Relaxed point defects in Ba3GeO5 (P4/ncc)

Each is one defect in a periodic cell, named by the atoms that it adds and removes. Nearby atoms may have rearranged, and its site needn't be the most stable one. Unless it was free, the lattice is the bulk crystal's, which may come from another functional.

One O vacancy (Ba24Ge8O39, charge +2), loosely relaxed in r2SCAN:
71
Lattice="7.3361 7.3361 0 -7.3361 7.3361 0 0 0 11.6781" pbc="T T T"
Ge -1.788 1.861 0.021
Ge -5.526 5.549 0.021
Ge 1.859 5.459 0.021
Ge -1.878 9.146 0.021
O -0.646 1.045 1.128
O 1.043 4.315 1.128
O 2.769 6.543 1.104
O -4.708 6.688 1.129
O -0.794 8.237 1.104
O -3.02 9.965 1.126
O 4.463 10.106 1.103
O 0.899 11.8 1.102
O -1.835 5.505 2.749
O 5.502 5.505 2.748
Ba -0.622 3.292 2.897
Ba 3.288 4.292 2.897
Ba 0.571 6.829 2.921
Ba -3.045 7.721 2.898
Ba 4.174 7.91 2.921
Ba -0.509 10.435 2.92
Ba 3.097 11.513 2.92
Ba 0.382 14.049 2.896
O 1.834 9.172 3.07
O -0.728 0.957 4.694
O -2.77 2.892 4.732
O 0.955 4.399 4.694
O 2.891 6.442 4.732
O -4.626 6.612 4.693
O -0.893 8.116 4.733
O -2.937 10.05 4.693
O 0.779 11.9 4.733
Ge -1.785 1.872 5.809
Ge 1.872 5.456 5.809
Ge -5.539 5.552 5.809
Ge -1.881 9.134 5.809
Ba 1.834 9.171 5.795
Ba -1.831 5.504 5.944
Ba 5.502 5.501 5.945
Ba 1.837 1.836 6.111
O -0.814 2.84 6.943
O -4.512 4.539 6.857
O 2.84 4.484 6.942
O -6.507 6.52 6.944
O 0.849 6.47 6.86
O -2.852 8.166 6.942
O 4.535 8.185 6.859
O -0.869 10.158 6.86
O -1.834 5.503 8.634
O 5.502 5.503 8.635
O 1.834 1.836 8.778
Ba -3.157 3.157 8.759
Ba 0.513 4.242 8.765
Ba -4.179 6.769 8.763
Ba 3.155 6.826 8.758
Ba -0.51 7.849 8.758
Ba 6.767 7.85 8.764
Ba -3.099 10.492 8.765
Ba 0.512 11.516 8.76
O 1.835 9.172 8.906
O -0.907 2.918 10.571
O 2.915 4.579 10.57
O -2.76 8.089 10.572
O -0.958 10.253 10.65
O 0.755 13.769 10.571
O -4.418 4.629 10.65
O 0.75 6.379 10.653
O 4.63 8.088 10.651
Ba -5.5 9.171 11.444
Ba -1.832 5.505 11.59
Ba 5.502 5.502 11.591
Ba 1.834 9.17 11.645

One Ba vacancy (Ba23Ge8O40, charge -2), relaxed in r2SCAN:
71
Lattice="7.3361 7.3361 0 -7.3361 7.3361 0 0 0 11.6781" pbc="T T T"
Ge -1.807 1.832 0.001
Ba -1.813 5.494 0.039
Ba 1.831 9.2 0.013
Ge 1.803 12.835 -0.001
Ba 1.91 2 0.14
Ba 5.384 5.398 0.125
O 0.772 4.513 0.995
O -4.644 6.638 1.037
O 2.668 6.707 0.975
O -2.853 10.047 1.034
O -0.653 1.051 1.096
O -0.663 8.27 1.059
O 4.4 10.024 1.081
O 0.979 11.727 1.125
O -1.861 5.535 2.683
O -1.728 12.917 2.662
Ba -0.403 3.192 2.942
Ba -4.155 4.155 2.918
Ba 0.571 6.764 2.919
Ba 4.144 7.739 2.895
Ba -3.199 7.965 2.904
Ba -0.628 10.534 2.931
Ba 0.528 14.143 2.918
O -5.582 9.065 3.175
O 1.803 9.195 3.155
O -4.394 6.36 4.713
O 6.285 7.988 4.74
O -2.688 2.934 4.757
O 2.825 6.564 4.842
O -0.932 7.998 4.778
O -2.71 10.187 4.801
O 0.699 11.978 4.799
O 0.627 4.669 4.861
Ba 1.939 1.952 5.713
Ba 5.336 5.424 5.696
Ge -5.5 5.533 5.838
Ba -1.865 5.505 5.824
Ba 1.842 9.149 5.8
Ge 5.505 9.142 5.836
Ge 1.81 5.527 5.852
Ge -1.805 9.106 5.862
O -0.675 2.643 6.899
O 2.756 4.423 6.887
O -6.288 6.677 6.94
O -0.691 9.974 6.939
O 2.718 11.754 6.912
O 0.967 6.561 7.035
O -2.904 8.243 6.971
O 4.389 8.345 6.973
O -1.847 12.808 8.406
O -1.846 5.472 8.502
Ba 0.503 4.156 8.741
Ba 0.493 11.513 8.716
Ba -0.485 0.484 8.757
Ba -4.177 6.843 8.799
Ba 3.18 6.833 8.774
Ba -0.495 7.831 8.757
Ba -3.163 10.496 8.757
Ba 4.164 10.505 8.757
O 1.862 9.182 9.013
O -5.474 9.18 9.11
O -1.01 2.948 10.543
O 0.774 6.371 10.48
O -0.909 10.24 10.543
O -4.418 4.62 10.601
O 2.91 4.581 10.626
O -2.638 8.025 10.576
O 4.692 8.014 10.614
O 0.654 13.621 10.577
Ge 1.807 5.527 11.662
Ge -1.771 9.142 11.652

One Ge vacancy (Ba24Ge7O40, charge -4), loosely relaxed in r2SCAN:
71
Lattice="7.3361 7.3361 0 -7.3361 7.3361 0 0 0 11.6781" pbc="T T T"
Ge -1.83 1.834 0.002
Ge 1.836 5.503 0.015
Ba -1.833 12.331 0.049
Ba -1.83 6.016 0.051
O -0.695 1.042 1.117
O 0.955 4.423 1.098
O -4.589 6.554 1.106
O 2.715 6.579 1.102
O 4.374 9.963 1.12
O 0.926 11.791 1.109
O -0.674 8.045 1.329
O -2.991 10.297 1.325
Ba -0.5 3.174 2.849
O -1.858 5.464 2.791
O 5.53 5.541 2.789
Ba 4.174 7.831 2.849
Ba -3.071 7.942 2.813
Ba -0.592 10.399 2.812
Ba -6.823 6.858 2.869
Ba 3.159 11.483 2.867
Ba 3.115 4.202 2.994
Ba 0.558 6.804 2.996
O 1.821 1.843 3.249
O 1.853 9.163 3.251
O -2.671 2.949 4.74
O -4.402 6.4 4.692
O 6.344 8.056 4.74
O 0.738 11.941 4.693
O -0.958 8.064 4.768
O -2.707 10.277 4.769
O 0.741 4.573 4.862
O 2.935 6.433 4.863
Ge -1.832 1.834 5.838
Ge -5.499 5.503 5.762
Ba -1.858 5.496 5.792
Ge -1.833 9.17 5.839
Ba -1.805 12.843 5.793
Ba 1.831 1.861 5.884
Ge 1.837 5.503 5.915
Ba 1.842 9.145 5.885
O -6.428 6.599 6.817
O 2.767 11.742 6.815
O -0.717 2.674 6.936
O -2.94 8.296 6.909
O 4.39 8.332 6.938
O -0.725 10.043 6.909
O 2.736 4.408 6.986
O 0.937 6.598 6.984
O -1.839 5.485 8.428
O 5.512 5.52 8.427
Ba -4.199 6.781 8.684
Ba 0.534 11.561 8.683
Ba -0.492 0.504 8.829
Ba 0.481 4.178 8.812
Ba 3.193 6.827 8.812
Ba 4.165 10.501 8.831
O 1.799 1.862 8.888
Ba -0.605 7.929 8.863
O 1.873 9.144 8.888
Ba -3.058 10.409 8.869
O -2.955 8.013 10.349
O -0.706 10.332 10.354
O -1.04 2.968 10.56
O -4.423 4.62 10.577
O 2.886 4.595 10.568
O 0.786 6.415 10.571
O 4.714 8.035 10.563
O 0.761 13.72 10.575
Ba -4.989 9.169 11.629
Ba 1.32 9.172 11.628
Ge -5.5 5.503 11.661

One interstitial O atom (Ba24Ge8O41, charge -2), loosely relaxed in r2SCAN:
73
Lattice="7.3361 7.3361 0 -7.3361 7.3361 0 0 0 11.6781" pbc="T T T"
Ge -1.825 1.86 0.02
Ge -5.472 5.583 0.106
Ba -1.857 5.657 0.055
Ba 1.813 9.238 0.069
Ba -1.839 12.706 0.059
O -0.413 10.523 0.416
O -4.564 6.838 0.977
O -3.027 10.05 0.967
O -0.72 0.995 1.109
O 0.939 4.455 1.121
O 2.725 6.602 1.074
O -0.943 8.04 1.068
O 4.406 10.036 1.134
O 1.251 12.057 1.513
O 5.491 5.52 2.729
O -1.863 5.494 2.77
Ba -3.129 7.905 2.846
Ba -0.512 3.182 2.911
Ba 3.173 4.159 2.89
Ba -6.807 6.88 2.941
Ba 0.481 6.852 2.884
Ba 4.188 7.832 2.921
Ba -0.467 10.512 2.901
Ba -4.112 4.175 3.029
O 1.812 1.89 3.213
O 1.865 9.142 3.197
O 0.649 4.707 4.726
O 2.958 6.344 4.718
O -0.975 8.046 4.735
O -2.662 2.923 4.793
O -4.418 6.452 4.792
O 6.362 8.023 4.812
O -2.775 10.235 4.759
O 0.751 12.005 4.782
Ba -1.872 5.54 5.819
Ge 1.808 5.523 5.794
Ge -1.833 9.163 5.817
Ba -1.808 12.791 5.834
Ge -5.495 5.533 5.88
Ba -5.492 9.133 5.85
Ge 5.51 9.148 5.89
Ba 1.82 9.209 5.861
O -0.694 10.088 6.808
O 2.612 4.366 6.86
O 1.006 6.662 6.892
O -2.893 8.266 6.935
O 2.739 11.746 6.922
O -0.7 2.658 6.966
O -6.369 6.611 6.984
O 4.362 8.328 6.968
O -1.85 5.461 8.491
O 5.46 5.53 8.463
Ba -0.532 7.818 8.726
Ba -3.298 10.499 8.67
Ba 0.478 4.168 8.766
Ba -4.154 6.836 8.843
Ba 3.149 6.847 8.791
Ba 6.815 7.811 8.816
Ba 4.153 10.512 8.809
Ba 0.448 11.462 8.867
O 1.776 1.792 8.988
O 1.864 9.184 9.016
O -1.271 9.951 9.911
O -0.963 2.971 10.609
O 2.874 4.614 10.573
O 0.737 6.388 10.571
O 4.639 8.116 10.586
O -4.447 4.618 10.686
O -2.75 8.029 10.653
O 0.669 13.638 10.673
Ba -5.408 9.215 11.64
Ge -1.71 9.284 11.6
Ge 1.815 5.518 11.677

One interstitial Ba atom (Ba25Ge8O40, charge +2), loosely relaxed in r2SCAN:
73
Lattice="7.3361 7.3361 0 -7.3361 7.3361 0 0 0 11.6781" pbc="T T T"
Ge -1.882 2.115 0
Ge -5.311 5.412 0.042
Ge 1.653 5.588 0.001
Ba 1.739 1.88 0.056
Ba -1.819 5.409 0.131
Ba -0.78 11.374 0.634
O -3.048 9.839 0.751
O -0.894 0.969 0.93
O 2.588 6.754 1
O -4.572 6.643 1.059
O -2.843 2.946 1.216
O 0.856 4.536 1.176
O -0.728 8.416 1.203
O 1.536 11.478 1.228
O 5.452 5.469 2.3
Ba 3.187 4.131 2.807
Ba -6.835 6.878 2.795
O -1.81 5.55 2.86
Ba -3.158 7.874 2.92
O 1.793 1.829 3
Ba -0.512 3.142 2.969
Ba 0.518 6.788 2.997
Ba 4.152 7.867 2.975
Ba -4.086 4.228 3.155
O 1.893 9.097 3.425
Ba -0.273 10.258 3.528
O 0.859 4.503 4.738
O 3.091 6.231 4.699
O 6.42 8.001 4.682
O -2.864 10.161 4.701
O 0.687 12.223 4.67
O -2.658 2.855 4.889
O -4.434 6.588 4.89
O -1.026 8.046 4.884
Ba -1.776 5.501 5.749
Ge 1.954 5.413 5.79
Ba -5.462 9.17 5.761
Ge -1.713 1.718 5.867
Ge -5.566 5.624 5.86
Ge -1.948 9.2 5.889
Ba 5.5 5.522 6.001
Ba 2.019 9.122 6.025
O -0.781 10.252 6.725
O 1.055 6.565 6.804
O 2.627 11.759 6.846
O 4.548 8.13 6.949
O -0.591 2.549 6.956
O 2.818 4.401 6.971
O -6.51 6.567 7.035
O -2.953 8.413 7.095
O -1.785 5.444 8.31
Ba -3.102 3.221 8.623
Ba 3.04 6.838 8.637
Ba -0.558 7.761 8.588
Ba 0.521 4.182 8.702
Ba -4.157 6.761 8.691
Ba 0.481 11.471 8.716
O 5.423 5.551 8.849
O 1.822 9.164 8.784
Ba -0.435 0.541 8.874
Ba -3.24 10.492 8.92
O -5.491 9.08 9.131
O -0.958 9.766 10.358
O -4.337 4.633 10.47
O 4.371 8.589 10.528
O -0.887 3.082 10.593
O 2.76 4.705 10.612
O 0.587 6.466 10.577
O -2.635 7.587 10.569
O 0.528 13.318 10.916
Ba 4.874 6.329 11.398
Ba 1.871 9.114 11.481
Ge -1.884 8.788 11.57

One interstitial Ge atom (Ba24Ge9O40, charge +4), loosely relaxed in r2SCAN:
73
Lattice="7.3361 7.3361 0 -7.3361 7.3361 0 0 0 11.6781" pbc="T T T"
Ba 1.528 1.843 0.025
Ge -1.92 1.939 0.002
Ge 1.765 5.54 0.037
Ge -2.077 9.143 0.001
Ge -0.46 10.978 0.837
O -3.395 9.755 0.912
O 1.254 11.351 0.9
O 0.903 4.447 1.13
O 2.816 6.528 1.11
O 6.325 8.172 1.059
O 4.387 10.194 1.107
O -4.674 6.446 1.157
O -0.661 9.167 1.217
O -1.344 12.03 1.888
O -1.802 5.604 2.646
Ba 3.136 4.045 2.85
Ba -0.555 3.184 2.942
Ba -6.849 6.925 2.858
Ba -4.128 4.254 3.008
Ba 0.489 6.793 2.976
Ba -3.206 7.836 2.973
Ba 4.068 7.953 2.979
O 1.731 1.82 3.073
O 1.871 9.145 3.348
Ba -0.296 10.305 3.774
O 0.836 4.598 4.668
O 3.113 6.241 4.7
O 6.328 8.005 4.684
O 0.716 12.308 4.709
O -2.721 2.902 4.791
O -2.917 10.076 4.759
O -4.336 6.537 4.876
O -1.069 7.961 4.885
Ge -1.78 1.796 5.819
Ba 1.838 1.852 5.802
Ge 1.932 5.446 5.775
Ba -1.791 5.464 5.85
Ge -5.484 5.644 5.885
Ge -1.967 9.11 5.919
Ba 2.041 9.132 6.029
Ba 5.489 5.577 6.053
O -0.785 10.186 6.726
O 1.055 6.593 6.816
O -0.661 2.68 6.875
O 2.754 4.388 6.944
O 4.493 8.24 6.94
O 2.67 11.766 6.89
O -6.389 6.639 7.043
O -2.917 8.334 7.163
O -1.757 5.468 8.49
O 5.448 5.57 8.648
Ba -0.492 7.769 8.626
Ba -3.101 3.214 8.677
Ba 0.537 4.164 8.729
Ba 3.085 6.836 8.651
Ba 0.497 11.528 8.673
Ba -0.467 0.594 8.771
Ba -4.156 6.824 8.763
Ba -3.263 10.511 8.797
O 1.77 9.203 8.889
O -5.478 9.134 9.116
O -4.342 4.667 10.47
O 2.757 4.723 10.494
O -2.357 7.895 10.547
O 4.45 8.347 10.493
O -0.889 2.932 10.638
O 0.581 13.533 10.732
O 0.661 6.603 10.811
O -1.174 10.612 10.885
Ba 5.15 5.945 11.311
Ba 2.052 8.965 11.484
Ge -5.414 5.466 11.593
Ba -1.803 5.372 11.651

One interstitial Ge atom (Ba24Ge9O40, charge +2), loosely relaxed in r2SCAN:
73
Lattice="7.3361 7.3361 0 -7.3361 7.3361 0 0 0 11.6781" pbc="T T T"
Ge -1.594 1.736 0.032
Ba -1.827 12.8 0.021
Ba 1.833 9.201 0.064
Ge 1.666 12.919 0.083
O -0.71 8.269 1.031
O -2.635 2.723 1.073
O 0.999 4.5 1.085
O 2.766 6.676 1.07
O -2.89 10.058 1.106
O 0.769 11.754 1.076
O -0.698 0.733 1.315
O -5.21 6.767 1.396
Ge -6.114 8.501 1.446
O -1.877 5.543 2.621
Ba 3.12 11.481 2.811
Ba 3.15 4.134 2.918
O 5.359 5.385 2.863
Ba 0.558 6.835 2.876
Ba -3.133 7.734 2.932
Ba 4.167 7.874 2.912
Ba -0.54 10.372 2.928
Ba -0.642 3.313 3.008
O 1.844 9.175 2.977
O -5.828 8.803 3.195
Ba 0.246 13.776 3.429
O -2.82 2.94 4.706
O 0.798 4.568 4.746
O -4.332 6.24 4.748
O 2.826 6.513 4.709
O -0.886 8.106 4.657
O -2.91 10.058 4.777
O 0.962 11.642 4.839
O 6.228 8.052 4.876
Ge 1.804 5.573 5.812
Ge -1.832 9.073 5.803
Ba 1.827 9.159 5.788
Ba -1.866 5.494 5.945
Ba 5.321 5.538 5.897
Ba -5.511 9.118 5.898
Ge 5.368 9.234 5.874
Ge 1.96 12.695 5.885
O -6.396 6.478 6.808
O -0.875 2.833 6.912
O 2.81 4.592 6.895
O 0.839 6.574 6.918
O -2.77 8.076 6.929
O -0.817 10.078 6.871
O 4.292 8.391 7.002
O 2.863 11.765 7.091
O 5.518 5.527 8.473
O -5.432 9.172 8.46
Ba -2.977 10.601 8.483
Ba 0.453 4.262 8.609
Ba 6.847 7.821 8.648
O -1.814 5.47 8.703
Ba 0.516 11.514 8.731
Ba -4.13 6.755 8.776
Ba 3.158 6.896 8.8
Ba -0.5 7.882 8.788
Ba -3.146 3.145 8.926
O 1.839 9.241 9.086
O 0.784 6.406 10.537
O -1.024 10.261 10.517
O 0.72 13.724 10.511
O -0.607 2.718 10.612
O 3.039 4.789 10.56
O 4.811 8.013 10.646
O -2.779 8.073 10.629
Ba 2.313 2.366 10.815
O -4.317 4.792 10.943
Ba -1.671 5.448 11.617
Ge 1.878 5.595 11.67
Ge -1.825 9.168 11.666

Ge in place of one Ba atom (Ba23Ge9O40, charge +2), loosely relaxed in r2SCAN:
72
Lattice="7.3361 7.3361 0 -7.3361 7.3361 0 0 0 11.6781" pbc="T T T"
Ge -1.621 1.866 0.016
Ge 1.8 5.315 0.009
Ge -2.051 9.141 0.017
Ba -1.72 12.939 0.022
Ba -1.843 5.499 0.067
Ba 1.856 9.144 0.095
O 2.851 6.411 0.937
O 0.887 11.962 0.913
O -2.766 2.827 0.98
O -0.994 8.108 1.006
O -0.569 1.065 1.228
O 1.018 4.29 1.249
O -4.684 6.792 1.215
O -3.118 9.931 1.21
Ba -0.467 10.512 2.687
O -1.753 12.906 2.689
O -1.88 5.465 2.777
Ba 0.478 6.802 2.842
Ba 4.185 7.868 2.819
Ba 3.108 11.504 2.806
O 1.796 9.108 2.868
Ba 3.285 4.239 3.01
Ba -0.507 3.188 3.127
Ba -3.162 7.784 3.144
Ba -6.841 6.859 3.156
O -5.324 9.342 4.449
O 4.369 10.115 4.649
O -2.276 10.463 4.584
O 0.573 4.882 4.747
O 2.921 6.445 4.726
O 0.805 11.702 4.673
O -4.409 6.159 4.805
O 6.198 8.046 4.793
O -0.894 7.99 4.915
Ba -1.932 5.367 5.797
Ge 1.847 5.505 5.769
Ba 1.857 9.098 5.774
Ge 5.295 9.159 5.842
Ge -1.715 9.299 5.766
Ge 1.807 12.593 5.847
Ba -1.773 12.862 5.835
Ge -4.89 9.585 6.128
O 2.805 4.077 6.438
O -3.273 8.735 6.535
O -1.159 2.935 6.9
O 0.75 13.503 6.938
O 4.316 8.228 7.004
O 2.725 11.574 6.984
O -0.785 9.939 7.118
O 1.244 6.411 7.154
O 1.725 1.874 7.693
O -1.865 5.65 8.456
Ba -4.171 6.827 8.534
Ba 6.816 7.826 8.498
Ba 0.399 4.214 8.589
O 5.465 5.488 8.608
Ba -3.043 10.592 8.771
Ba -0.432 7.822 8.866
Ba 4.155 10.502 8.873
Ba 0.541 11.486 8.882
Ba 3.195 6.876 8.963
O 1.852 9.159 9.183
O -2.997 8.275 10.441
O -0.671 2.829 10.527
O 2.673 4.322 10.483
O -6.407 6.73 10.476
O -4.327 4.872 10.607
O 0.67 6.262 10.692
O 4.827 8.064 10.662
O -1.071 10.285 10.741
Ba 1.815 1.858 11.648
Ge -5.458 5.763 11.651
